Relaxed structures from a DFT study of As on Si's site at the Si core of the basal 30° Shockley partial in SiC (P63mc)

They can include metastable forms and reference structures, such as a clean host or a free molecule. Learned potentials proposed many of the starting structures, and made any amorphous part.

The defect in the dipole's cell (AsC448Si447, net moment 0.9 μB), relaxed in r2SCAN:
896
Lattice="19.1785 -20.1684 -0.681 18.2296 20.1684 0.7312 0 0 12.3107" pbc="T T T"
Si 11.867 0.265 0.046
Si 20.813 -2.201 0.135
C 15.394 -0.331 0.088
C 17.272 -17.956 0.189
Si 20.836 -17.332 0.192
C 20.889 -15.441 0.248
C 20.896 -5.354 0.243
Si 19.103 -4.73 0.231
C 19.05 -2.834 0.16
C 24.426 -2.802 0.187
Si 15.489 -2.22 0.194
Si 26.202 -2.171 0.205
C 15.555 -15.433 0.287
Si 19.116 -14.81 0.26
C 19.144 -12.913 0.295
C 24.504 -12.926 0.316
Si 15.59 -12.288 0.329
Si 20.928 -12.291 0.294
C 15.594 -10.403 0.327
C 20.934 -10.397 0.304
Si 17.371 -9.773 0.304
Si 22.715 -9.764 0.324
C 17.362 -7.879 0.286
C 22.706 -7.861 0.318
Si 15.582 -7.261 0.3
Si 20.918 -7.246 0.285
C 15.562 -5.376 0.273
Si 13.781 -4.756 0.312
Si 24.47 -4.704 0.279
C 13.741 -2.863 0.276
Si 10.248 -2.318 0.336
C 13.809 -12.903 0.369
C 10.258 -10.39 0.429
C 26.289 -10.403 0.384
Si 12.038 -9.774 0.378
C 12.033 -7.892 0.358
Si 10.253 -7.285 0.418
Si 26.285 -7.216 0.392
C 10.249 -5.414 0.422
C 26.28 -5.299 0.358
Si 28.071 -9.771 0.45
C 28.067 -7.856 0.476
Si 8.478 -4.784 0.495
Si 29.899 -4.707 0.543
C 8.486 -2.906 0.534
C 31.675 -5.353 0.595
C 29.943 -2.806 0.603
Si 4.997 -2.22 0.648
Si 8.665 0.249 0.59
C 3.219 -2.845 0.663
Si 31.762 -2.197 0.688
C 5.073 -0.327 0.745
C 31.895 -0.302 0.839
Si 3.325 0.315 0.773
Si 35.425 0.325 0.834
Si 30.185 0.353 0.928
C 3.426 2.203 0.87
Si 7.049 2.787 0.935
C 8.848 2.115 0.987
C 30.207 2.244 1.025
Si 33.745 2.848 0.96
C 7.091 4.686 0.995
Si 5.304 5.337 0.963
Si 7.112 7.859 1.041
Si 10.697 5.296 1.121
Si 32.024 5.376 1.072
C 10.691 7.211 1.124
Si 28.505 2.999 1.16
C 28.492 4.837 1.168
Si 26.709 5.426 1.246
C 26.709 7.299 1.235
Si 12.472 7.851 1.206
Si 28.491 7.907 1.176
C 12.465 9.753 1.215
Si 24.926 10.4 1.229
C 24.928 12.28 1.223
Si 12.474 12.92 1.247
C 24.993 2.254 1.319
C 12.497 4.683 1.258
C 23.18 4.754 1.325
Si 16.075 5.349 1.328
Si 21.4 5.374 1.345
C 16.052 7.245 1.284
C 21.384 7.265 1.311
Si 17.827 7.876 1.305
Si 23.153 7.898 1.287
C 17.818 9.765 1.292
C 23.149 9.776 1.267
Si 14.249 10.388 1.261
Si 19.596 10.399 1.292
C 14.254 12.289 1.28
C 19.603 12.292 1.299
Si 17.828 12.915 1.307
Si 23.158 12.91 1.269
C 17.853 14.804 1.337
C 23.173 14.791 1.299
Si 16.082 15.438 1.336
Si 21.409 15.432 1.335
C 14.34 2.189 1.422
C 19.704 2.215 1.429
Si 12.522 2.785 1.353
Si 17.914 2.837 1.428
Si 23.212 2.87 1.375
C 17.864 4.726 1.359
C 16.133 17.333 1.397
Si 17.924 17.966 1.414
C 23.331 -0.302 1.532
Si 19.801 0.321 1.537
Si 25.04 0.362 1.458
C 18.004 19.859 1.491
C 18.057 -0.322 1.576
Si 14.45 0.298 1.6
C 19.932 -17.958 1.717
Si 18.169 -17.327 1.737
C 16.393 -2.847 1.733
C 21.727 -2.824 1.697
Si 18.147 -2.211 1.687
Si 23.494 -2.188 1.694
C 12.662 -0.352 1.694
C 18.218 -15.438 1.793
Si 16.451 -14.806 1.826
Si 21.794 -14.816 1.797
C 21.822 -12.915 1.831
Si 18.255 -12.291 1.838
C 18.261 -10.401 1.842
Si 20.04 -9.769 1.84
C 14.695 -7.88 1.848
C 20.031 -7.871 1.826
Si 18.247 -7.254 1.818
C 18.225 -5.365 1.782
C 23.581 -5.335 1.821
Si 16.44 -4.74 1.794
Si 21.779 -4.721 1.777
C 27.205 -2.724 1.817
Si 12.827 -2.234 1.808
C 16.474 -12.912 1.859
Si 12.929 -12.274 1.918
Si 23.608 -12.295 1.852
C 12.929 -10.397 1.909
C 23.611 -10.396 1.87
Si 14.704 -9.771 1.869
Si 25.394 -9.762 1.914
C 25.388 -7.848 1.92
Si 12.913 -7.266 1.885
Si 23.597 -7.233 1.862
C 12.894 -5.38 1.868
Si 11.113 -4.758 1.944
Si 27.192 -4.664 1.905
Si 9.365 -9.773 1.977
C 9.362 -7.899 1.963
Si 7.589 -7.275 2.022
Si 28.966 -7.229 2.033
C 7.597 -5.401 2.045
C 28.976 -5.32 2.05
C 11.066 -2.832 1.95
Si 5.837 -4.749 2.104
Si 7.664 -2.258 2.115
Si 29.054 -2.168 2.142
Si 32.584 -4.726 2.159
C 5.875 -2.856 2.161
C 32.634 -2.828 2.226
Si 2.348 -2.207 2.213
C 7.826 -0.367 2.193
Si 34.436 -2.201 2.264
C 2.42 -0.313 2.289
Si 0.668 0.322 2.312
Si 6.024 0.289 2.274
C 29.266 -0.289 2.446
C 34.526 -0.307 2.363
Si 32.775 0.333 2.405
Si 27.643 0.549 2.432
C 6.126 2.175 2.441
Si 4.343 2.82 2.426
C 32.849 2.219 2.495
C 4.396 4.714 2.486
Si 9.78 2.727 2.617
Si 31.104 2.866 2.571
C 9.792 4.646 2.624
C 31.128 4.752 2.617
Si 8 5.308 2.558
C 8.009 7.222 2.586
C 27.617 2.363 2.698
Si 29.378 5.425 2.702
C 29.379 7.298 2.708
Si 9.793 7.848 2.653
C 9.788 9.755 2.679
Si 11.57 10.39 2.745
Si 25.844 2.925 2.831
C 25.827 4.791 2.801
Si 13.394 5.328 2.799
Si 24.051 5.399 2.848
C 13.376 7.23 2.76
C 24.043 7.282 2.823
Si 15.154 7.865 2.811
Si 20.492 7.885 2.847
Si 25.818 7.906 2.781
C 15.144 9.758 2.806
C 20.486 9.77 2.83
C 25.815 9.777 2.76
Si 16.926 10.394 2.828
Si 22.262 10.403 2.81
C 11.57 12.299 2.771
C 16.932 12.29 2.841
C 22.267 12.29 2.811
Si 15.154 12.914 2.829
Si 20.495 12.916 2.838
C 11.607 2.135 2.894
C 22.353 2.23 2.933
Si 15.237 2.824 2.95
C 15.191 4.713 2.867
C 20.525 4.736 2.895
Si 18.743 5.361 2.891
C 18.721 7.255 2.851
C 15.179 14.806 2.86
C 20.516 14.801 2.868
Si 18.749 15.436 2.886
C 18.795 17.329 2.943
C 26.057 -0.247 2.988
C 17.037 2.205 2.976
Si 20.571 2.849 2.955
C 15.403 -0.335 3.132
C 20.695 -0.313 3.095
Si 17.147 0.31 3.09
Si 22.435 0.337 3.053
C 19.048 -2.835 3.241
Si 20.81 -2.201 3.216
C 17.272 -17.956 3.266
Si 20.837 -17.332 3.268
C 20.89 -15.441 3.326
Si 19.116 -14.81 3.338
C 15.563 -5.376 3.347
C 20.895 -5.354 3.323
Si 19.102 -4.73 3.31
C 13.742 -2.868 3.333
C 24.447 -2.787 3.263
Si 15.49 -2.223 3.259
Si 26.235 -2.13 3.286
Si 11.79 0.255 3.295
C 15.556 -15.433 3.364
C 13.81 -12.903 3.446
C 19.144 -12.913 3.372
C 24.502 -12.923 3.393
Si 15.59 -12.288 3.405
Si 20.928 -12.291 3.371
C 15.594 -10.403 3.402
C 20.933 -10.397 3.382
Si 17.371 -9.773 3.381
Si 22.714 -9.765 3.402
C 12.033 -7.893 3.435
C 17.362 -7.879 3.362
C 22.706 -7.862 3.396
Si 15.583 -7.262 3.377
Si 20.917 -7.246 3.363
C 26.282 -5.3 3.435
Si 13.782 -4.758 3.385
Si 24.478 -4.694 3.357
C 10.257 -10.389 3.508
C 26.289 -10.403 3.462
Si 12.038 -9.774 3.454
Si 28.071 -9.77 3.528
Si 10.253 -7.286 3.486
Si 26.285 -7.215 3.469
C 10.247 -5.416 3.492
C 28.067 -7.856 3.553
Si 8.475 -4.79 3.584
Si 29.896 -4.703 3.625
C 8.473 -2.917 3.644
Si 10.228 -2.316 3.597
C 31.672 -5.352 3.673
C 3.219 -2.844 3.735
C 29.935 -2.803 3.69
Si 4.999 -2.22 3.717
Si 31.752 -2.189 3.772
C 5.082 -0.326 3.789
Si 3.329 0.314 3.83
Si 8.592 0.263 3.838
C 31.86 -0.295 3.929
Si 35.427 0.325 3.914
C 3.429 2.203 3.944
Si 30.113 0.357 4.01
Si 7.035 2.803 4.02
Si 33.746 2.848 4.039
Si 5.3 5.342 4.042
C 8.812 2.139 4.083
C 30.205 2.242 4.108
C 7.083 4.696 4.074
Si 7.112 7.859 4.119
C 10.217 -0.507 4.159
Si 28.481 2.932 4.234
C 28.485 4.802 4.245
Si 10.699 5.296 4.196
Si 32.025 5.376 4.151
C 10.691 7.212 4.2
C 12.503 4.688 4.329
Si 26.713 5.417 4.323
C 26.71 7.294 4.312
Si 12.473 7.851 4.283
Si 28.489 7.908 4.255
C 12.465 9.753 4.293
C 23.15 9.776 4.344
Si 14.249 10.389 4.339
Si 24.926 10.401 4.306
C 24.929 12.282 4.3
Si 12.473 12.921 4.325
Si 23.158 12.91 4.345
C 24.995 2.262 4.391
Si 12.536 2.796 4.424
Si 23.219 2.869 4.45
C 17.863 4.724 4.438
C 23.18 4.754 4.402
Si 16.074 5.348 4.406
Si 21.402 5.375 4.422
C 16.052 7.244 4.362
C 21.384 7.265 4.388
Si 17.827 7.876 4.383
Si 23.153 7.898 4.364
C 17.818 9.764 4.37
Si 19.596 10.399 4.37
C 14.253 12.29 4.358
C 19.603 12.292 4.377
Si 17.828 12.915 4.385
C 17.853 14.804 4.416
C 23.174 14.792 4.372
Si 16.083 15.437 4.415
Si 21.41 15.432 4.41
Si 25.105 0.374 4.505
C 14.357 2.191 4.494
C 19.702 2.215 4.508
Si 17.912 2.835 4.506
C 16.133 17.332 4.475
Si 17.924 17.965 4.492
C 23.361 -0.289 4.587
Si 19.792 0.32 4.617
C 18.005 19.859 4.571
C 18.039 -0.321 4.657
Si 14.535 0.297 4.663
C 19.935 -17.959 4.794
Si 18.17 -17.329 4.814
C 16.382 -2.843 4.812
C 21.733 -2.82 4.771
Si 18.14 -2.21 4.766
Si 23.502 -2.176 4.765
C 12.847 -0.367 4.75
C 18.219 -15.439 4.871
Si 16.45 -14.806 4.904
Si 21.791 -14.812 4.875
C 16.474 -12.911 4.937
C 21.82 -12.913 4.909
Si 18.255 -12.291 4.916
Si 23.608 -12.295 4.931
C 18.261 -10.401 4.92
C 23.611 -10.395 4.948
Si 14.709 -9.777 4.947
Si 20.039 -9.769 4.918
C 14.705 -7.894 4.926
C 20.03 -7.871 4.904
Si 18.246 -7.254 4.896
Si 23.598 -7.232 4.938
C 12.927 -5.419 4.945
C 18.222 -5.364 4.86
C 23.583 -5.334 4.895
Si 16.435 -4.738 4.872
Si 21.782 -4.718 4.853
C 27.197 -2.732 4.897
Si 12.872 -2.261 4.881
Si 12.928 -12.274 4.995
C 12.929 -10.396 4.986
Si 25.394 -9.762 4.992
C 9.365 -7.891 5.041
C 25.389 -7.847 4.998
Si 12.93 -7.286 4.962
Si 11.153 -4.838 5.018
Si 27.189 -4.662 4.983
C 11.167 -3.009 5.02
Si 9.366 -9.77 5.055
Si 7.588 -7.277 5.101
Si 28.966 -7.228 5.111
C 7.589 -5.405 5.125
C 28.973 -5.322 5.128
Si 5.828 -4.755 5.182
Si 32.585 -4.725 5.235
C 5.843 -2.87 5.241
Si 7.601 -2.25 5.197
Si 29.024 -2.15 5.221
C 32.636 -2.829 5.301
Si 2.355 -2.207 5.29
Si 34.436 -2.2 5.34
C 7.614 -0.358 5.293
C 2.438 -0.313 5.366
C 34.527 -0.307 5.437
Si 0.676 0.321 5.39
Si 5.928 0.305 5.365
C 29.158 -0.262 5.511
Si 32.777 0.334 5.47
C 6.102 2.189 5.521
Si 4.333 2.832 5.506
C 32.849 2.221 5.571
Si 31.102 2.867 5.641
C 4.39 4.721 5.564
Si 8.002 5.309 5.635
Si 9.798 2.74 5.684
C 9.798 4.653 5.701
C 31.128 4.753 5.693
C 8.01 7.222 5.663
Si 9.793 7.847 5.731
C 27.588 2.372 5.777
Si 29.376 5.42 5.766
C 13.374 7.228 5.839
C 29.379 7.295 5.781
C 9.788 9.755 5.757
C 25.816 9.779 5.837
Si 11.57 10.39 5.822
C 11.57 12.299 5.849
C 10.243 -0.516 5.898
Si 25.836 2.932 5.902
C 15.189 4.712 5.948
C 25.82 4.798 5.88
Si 13.392 5.325 5.88
Si 24.049 5.402 5.925
C 18.721 7.255 5.928
C 24.042 7.284 5.901
Si 15.153 7.864 5.889
Si 20.493 7.885 5.925
Si 25.818 7.906 5.857
C 15.144 9.758 5.884
C 20.486 9.77 5.908
Si 16.925 10.394 5.906
Si 22.262 10.404 5.888
C 16.932 12.29 5.919
C 22.268 12.292 5.888
Si 15.153 12.914 5.907
Si 20.496 12.916 5.916
C 15.179 14.806 5.938
C 20.518 14.802 5.946
C 25.947 -0.286 6.044
C 11.638 2.154 5.954
C 22.358 2.23 6.009
Si 15.233 2.823 6.03
Si 20.575 2.848 6.031
C 20.527 4.735 5.972
Si 18.744 5.361 5.968
Si 18.751 15.437 5.963
C 18.798 17.331 6.02
Si 22.453 0.337 6.116
Si 27.588 0.555 6.142
C 17.034 2.206 6.058
C 15.394 -0.331 6.243
C 20.706 -0.312 6.167
Si 11.867 0.265 6.201
Si 17.142 0.311 6.188
C 17.271 -17.956 6.344
Si 20.836 -17.332 6.347
C 19.051 -2.834 6.315
C 24.431 -2.8 6.342
Si 15.489 -2.22 6.349
Si 20.815 -2.2 6.29
C 15.554 -15.433 6.442
C 20.89 -15.441 6.404
Si 19.116 -14.81 6.416
Si 20.928 -12.291 6.45
C 17.362 -7.879 6.441
Si 20.918 -7.245 6.44
C 15.562 -5.376 6.428
C 20.897 -5.353 6.399
Si 19.104 -4.73 6.386
Si 24.472 -4.698 6.435
C 13.741 -2.863 6.431
Si 26.206 -2.14 6.352
C 13.808 -12.903 6.524
C 19.144 -12.912 6.45
C 24.504 -12.926 6.471
Si 15.589 -12.289 6.485
C 15.594 -10.403 6.483
C 20.934 -10.397 6.459
C 26.289 -10.403 6.54
Si 12.038 -9.774 6.533
Si 17.37 -9.773 6.46
Si 22.715 -9.764 6.48
C 12.033 -7.893 6.513
C 22.707 -7.86 6.473
Si 15.582 -7.261 6.455
Si 26.285 -7.214 6.547
C 26.28 -5.299 6.514
Si 13.781 -4.756 6.468
Si 10.248 -2.318 6.492
C 10.258 -10.391 6.585
Si 28.071 -9.77 6.606
C 28.067 -7.856 6.631
Si 10.253 -7.285 6.574
C 10.249 -5.414 6.577
Si 8.478 -4.784 6.651
Si 29.897 -4.701 6.697
C 8.486 -2.906 6.689
Si 8.665 0.249 6.745
C 31.673 -5.351 6.75
C 3.219 -2.845 6.818
C 29.939 -2.802 6.756
Si 4.997 -2.22 6.803
Si 31.756 -2.191 6.842
C 5.073 -0.327 6.9
Si 3.325 0.315 6.928
C 31.879 -0.298 6.99
Si 35.423 0.325 6.989
C 3.426 2.203 7.025
Si 30.146 0.349 7.062
C 8.848 2.115 7.142
Si 7.049 2.787 7.09
Si 33.743 2.847 7.115
Si 5.304 5.337 7.119
C 30.201 2.243 7.179
C 7.091 4.686 7.15
Si 32.023 5.375 7.227
Si 7.112 7.859 7.197
Si 28.484 2.974 7.295
C 28.49 4.827 7.321
Si 10.697 5.296 7.277
C 10.691 7.212 7.279
Si 28.49 7.905 7.331
C 12.497 4.683 7.413
Si 26.711 5.422 7.398
C 16.052 7.245 7.439
C 26.709 7.297 7.39
Si 12.472 7.852 7.361
Si 23.153 7.898 7.442
C 12.465 9.753 7.371
C 17.818 9.765 7.447
C 23.149 9.776 7.422
Si 14.249 10.389 7.416
Si 19.596 10.399 7.448
Si 24.926 10.4 7.384
C 14.253 12.29 7.436
C 24.928 12.28 7.379
Si 12.473 12.921 7.402
Si 23.158 12.909 7.425
C 24.997 2.252 7.472
Si 12.522 2.785 7.508
Si 23.22 2.867 7.529
C 17.865 4.726 7.515
C 23.181 4.753 7.48
Si 16.076 5.349 7.483
Si 21.402 5.373 7.5
C 21.384 7.264 7.466
Si 17.827 7.876 7.46
C 19.603 12.292 7.454
Si 17.828 12.915 7.462
C 17.852 14.804 7.493
C 23.173 14.791 7.455
Si 16.082 15.438 7.492
Si 21.41 15.432 7.49
Si 25.07 0.354 7.59
C 14.34 2.189 7.577
C 19.705 2.215 7.585
Si 17.915 2.837 7.583
C 16.132 17.333 7.552
Si 17.923 17.966 7.569
C 18.002 19.859 7.647
C 18.058 -0.322 7.731
C 23.341 -0.297 7.683
Si 19.803 0.321 7.691
Si 18.148 -2.211 7.842
Si 23.498 -2.183 7.845
C 12.662 -0.352 7.849
Si 14.45 0.298 7.756
C 19.932 -17.958 7.872
Si 18.169 -17.327 7.891
C 18.218 -15.438 7.949
C 18.225 -5.365 7.937
Si 16.44 -4.74 7.949
Si 21.78 -4.719 7.932
C 16.393 -2.847 7.888
C 21.729 -2.823 7.852
Si 16.45 -14.806 7.981
Si 21.794 -14.816 7.952
C 16.474 -12.912 8.015
C 21.822 -12.915 7.986
Si 18.255 -12.291 7.993
Si 23.608 -12.295 8.008
C 18.261 -10.401 7.997
C 23.611 -10.395 8.025
Si 14.704 -9.772 8.024
Si 20.04 -9.769 7.995
C 14.694 -7.881 8.004
C 20.031 -7.871 7.981
Si 12.913 -7.266 8.04
Si 18.247 -7.254 7.973
Si 23.597 -7.232 8.017
C 12.894 -5.38 8.023
C 23.582 -5.334 7.976
C 27.206 -2.72 7.971
Si 12.827 -2.234 7.963
Si 12.928 -12.275 8.073
C 12.928 -10.397 8.064
Si 9.365 -9.774 8.132
Si 25.394 -9.762 8.069
C 9.362 -7.899 8.118
C 25.388 -7.847 8.075
Si 11.113 -4.758 8.099
Si 27.192 -4.657 8.058
C 11.066 -2.832 8.105
Si 7.589 -7.275 8.178
Si 28.966 -7.227 8.187
C 7.597 -5.401 8.2
C 28.976 -5.319 8.204
Si 5.838 -4.749 8.259
Si 32.583 -4.724 8.312
C 5.875 -2.856 8.316
Si 7.664 -2.258 8.271
Si 29.052 -2.161 8.295
C 7.826 -0.367 8.348
C 32.632 -2.826 8.38
Si 2.348 -2.207 8.368
Si 34.434 -2.2 8.418
C 2.42 -0.313 8.445
Si 6.024 0.289 8.429
C 34.521 -0.306 8.517
Si 0.668 0.322 8.467
Si 27.633 0.551 8.499
C 29.27 -0.292 8.607
Si 32.767 0.333 8.552
C 6.126 2.175 8.597
C 32.846 2.219 8.649
Si 4.344 2.82 8.582
C 4.396 4.714 8.642
Si 31.099 2.865 8.716
Si 8 5.309 8.713
C 8.009 7.222 8.741
Si 9.78 2.727 8.772
C 9.792 4.646 8.78
C 31.126 4.751 8.772
Si 29.375 5.42 8.85
Si 9.793 7.848 8.808
C 9.788 9.755 8.834
C 27.617 2.368 8.861
C 13.376 7.23 8.915
C 29.378 7.295 8.863
Si 25.818 7.905 8.935
C 25.815 9.777 8.916
Si 11.57 10.391 8.9
C 11.57 12.299 8.926
C 11.607 2.135 9.05
Si 25.85 2.923 8.979
C 15.191 4.713 9.023
C 25.826 4.792 8.956
Si 13.394 5.328 8.954
Si 18.743 5.361 9.046
Si 24.052 5.399 9.002
C 18.721 7.255 9.006
C 24.043 7.282 8.978
Si 15.154 7.865 8.966
Si 20.493 7.885 9.002
C 15.144 9.758 8.961
C 20.486 9.77 8.985
Si 16.925 10.394 8.984
Si 22.262 10.403 8.965
C 16.932 12.29 8.996
C 22.267 12.29 8.966
Si 15.153 12.914 8.984
Si 20.495 12.916 8.994
C 15.178 14.807 9.015
C 20.516 14.801 9.024
Si 18.749 15.436 9.041
C 26.052 -0.247 9.149
C 17.037 2.205 9.131
C 22.354 2.23 9.087
Si 15.237 2.824 9.105
Si 20.573 2.849 9.109
C 20.526 4.736 9.05
C 18.795 17.329 9.098
C 20.696 -0.312 9.249
Si 17.147 0.31 9.245
Si 22.438 0.336 9.2
C 15.403 -0.335 9.287
C 17.271 -17.956 9.421
Si 20.837 -17.332 9.423
C 19.049 -2.834 9.396
C 24.447 -2.788 9.418
Si 15.49 -2.223 9.414
Si 20.811 -2.201 9.369
Si 26.233 -2.12 9.433
Si 11.79 0.255 9.45
C 15.555 -15.433 9.519
C 20.89 -15.441 9.481
Si 19.116 -14.81 9.493
C 19.144 -12.913 9.528
C 24.502 -12.923 9.549
Si 20.928 -12.291 9.527
C 20.933 -10.398 9.537
Si 17.371 -9.773 9.536
C 17.362 -7.879 9.517
Si 15.583 -7.262 9.533
Si 20.917 -7.246 9.518
C 15.563 -5.376 9.503
C 20.895 -5.354 9.478
Si 13.782 -4.758 9.54
Si 19.103 -4.73 9.465
Si 24.478 -4.693 9.511
C 13.742 -2.868 9.488
C 13.809 -12.903 9.602
Si 15.59 -12.288 9.56
C 15.594 -10.403 9.557
C 26.289 -10.403 9.617
Si 12.038 -9.774 9.609
Si 22.714 -9.765 9.557
C 12.033 -7.893 9.59
C 22.706 -7.862 9.551
Si 10.253 -7.286 9.642
Si 26.286 -7.214 9.624
C 10.247 -5.416 9.647
C 26.283 -5.298 9.59
C 10.257 -10.389 9.663
Si 28.071 -9.77 9.683
C 28.067 -7.856 9.708
Si 8.475 -4.79 9.739
C 31.673 -5.352 9.828
Si 29.897 -4.706 9.777
C 8.473 -2.917 9.8
C 29.938 -2.807 9.844
Si 10.228 -2.316 9.752
C 3.219 -2.844 9.89
Si 4.999 -2.22 9.872
Si 31.754 -2.19 9.927
C 5.082 -0.326 9.944
Si 3.329 0.314 9.986
Si 8.592 0.263 9.994
C 31.862 -0.296 10.089
Si 35.426 0.325 10.067
Si 30.119 0.363 10.137
C 3.429 2.203 10.099
C 8.812 2.139 10.238
Si 7.035 2.803 10.175
Si 33.745 2.848 10.191
C 7.083 4.696 10.229
Si 5.3 5.342 10.197
C 10.217 -0.507 10.314
C 30.206 2.242 10.264
Si 32.025 5.376 10.304
Si 7.112 7.859 10.274
Si 28.487 2.94 10.366
C 28.484 4.804 10.404
Si 10.699 5.296 10.351
C 10.691 7.212 10.356
Si 12.473 7.851 10.438
Si 28.489 7.908 10.409
C 12.465 9.753 10.448
C 24.996 2.262 10.547
C 12.503 4.688 10.484
Si 26.712 5.419 10.474
C 16.052 7.244 10.517
C 21.384 7.265 10.544
C 26.71 7.295 10.468
Si 17.827 7.876 10.538
Si 23.153 7.899 10.518
C 17.818 9.764 10.525
C 23.15 9.777 10.499
Si 14.249 10.388 10.494
Si 19.596 10.399 10.526
Si 24.926 10.401 10.461
C 14.253 12.29 10.513
C 19.603 12.292 10.532
C 24.929 12.282 10.455
Si 12.473 12.92 10.479
Si 17.828 12.915 10.54
Si 23.158 12.91 10.5
C 23.174 14.792 10.528
Si 25.09 0.375 10.634
C 14.357 2.191 10.649
Si 12.536 2.796 10.579
Si 23.216 2.869 10.603
C 17.863 4.724 10.593
C 23.18 4.754 10.557
Si 16.074 5.348 10.561
Si 21.401 5.375 10.577
C 17.853 14.804 10.571
Si 16.083 15.438 10.569
Si 21.41 15.432 10.566
C 16.133 17.332 10.629
Si 17.924 17.966 10.647
C 23.355 -0.292 10.745
C 19.702 2.215 10.663
Si 17.912 2.835 10.661
C 18.004 19.859 10.725
C 18.039 -0.321 10.812
Si 14.535 0.297 10.818
Si 19.792 0.32 10.77
C 19.935 -17.959 10.949
C 21.731 -2.821 10.927
Si 18.14 -2.21 10.921
Si 23.499 -2.179 10.915
C 12.847 -0.367 10.906
Si 18.17 -17.329 10.969
C 18.218 -15.439 11.026
Si 21.791 -14.812 11.031
C 18.222 -5.364 11.015
C 23.582 -5.335 11.049
Si 16.435 -4.738 11.027
Si 21.781 -4.719 11.008
C 16.382 -2.843 10.967
Si 12.872 -2.261 11.037
Si 16.45 -14.806 11.059
C 16.474 -12.911 11.092
C 21.82 -12.913 11.064
Si 18.255 -12.291 11.071
Si 23.608 -12.295 11.086
C 12.929 -10.396 11.142
C 18.261 -10.401 11.075
C 23.611 -10.395 11.103
Si 14.709 -9.777 11.102
Si 20.039 -9.769 11.073
Si 25.394 -9.762 11.147
C 14.706 -7.893 11.081
C 20.03 -7.871 11.059
Si 12.93 -7.286 11.117
Si 18.245 -7.254 11.051
Si 23.597 -7.233 11.092
C 12.927 -5.419 11.1
Si 27.19 -4.666 11.136
C 27.198 -2.728 11.055
Si 12.929 -12.273 11.15
Si 9.366 -9.77 11.21
C 9.365 -7.891 11.197
C 25.389 -7.847 11.153
Si 11.153 -4.838 11.173
C 11.167 -3.009 11.175
Si 7.588 -7.277 11.257
Si 28.966 -7.23 11.266
C 7.589 -5.405 11.28
C 28.974 -5.322 11.283
Si 5.828 -4.755 11.337
Si 32.586 -4.727 11.39
C 5.843 -2.87 11.396
Si 7.601 -2.25 11.353
Si 2.355 -2.207 11.446
Si 29.03 -2.177 11.374
C 7.614 -0.358 11.448
C 32.638 -2.83 11.456
Si 34.438 -2.2 11.495
C 2.438 -0.313 11.521
Si 0.676 0.321 11.544
Si 5.928 0.305 11.52
C 34.53 -0.307 11.592
Si 32.783 0.335 11.623
C 29.209 -0.28 11.679
C 6.102 2.189 11.677
C 32.851 2.221 11.727
Si 4.333 2.832 11.661
C 4.39 4.721 11.72
Si 9.798 2.74 11.84
Si 31.106 2.869 11.794
C 31.129 4.753 11.849
Si 8.002 5.309 11.79
C 8.01 7.222 11.819
C 27.59 2.413 11.943
C 9.798 4.653 11.856
Si 29.379 5.425 11.92
C 29.379 7.298 11.937
Si 9.793 7.847 11.886
C 9.788 9.755 11.912
C 25.821 4.802 12.036
Si 13.392 5.325 12.035
C 13.374 7.228 11.994
Si 15.153 7.864 12.044
Si 25.818 7.907 12.012
C 15.144 9.758 12.039
C 25.816 9.78 11.993
Si 11.57 10.39 11.978
Si 22.262 10.404 12.043
C 11.57 12.299 12.004
C 22.268 12.292 12.044
C 10.243 -0.516 12.053
C 11.638 2.154 12.109
Si 25.813 2.945 12.059
C 15.189 4.712 12.103
C 20.527 4.736 12.128
Si 18.743 5.361 12.123
Si 24.046 5.405 12.08
C 18.721 7.255 12.084
C 24.042 7.285 12.056
Si 20.493 7.885 12.08
C 20.486 9.77 12.063
Si 16.925 10.393 12.061
C 16.932 12.29 12.074
Si 15.154 12.913 12.062
Si 20.496 12.916 12.071
C 15.18 14.805 12.093
C 20.518 14.802 12.101
Si 18.751 15.437 12.119
C 25.9 -0.302 12.206
C 17.034 2.206 12.213
C 22.357 2.23 12.164
Si 15.233 2.823 12.186
Si 20.572 2.848 12.186
C 18.798 17.331 12.175
C 20.704 -0.312 12.323
Si 17.142 0.311 12.343
Si 22.447 0.337 12.269
As 27.592 0.547 12.329
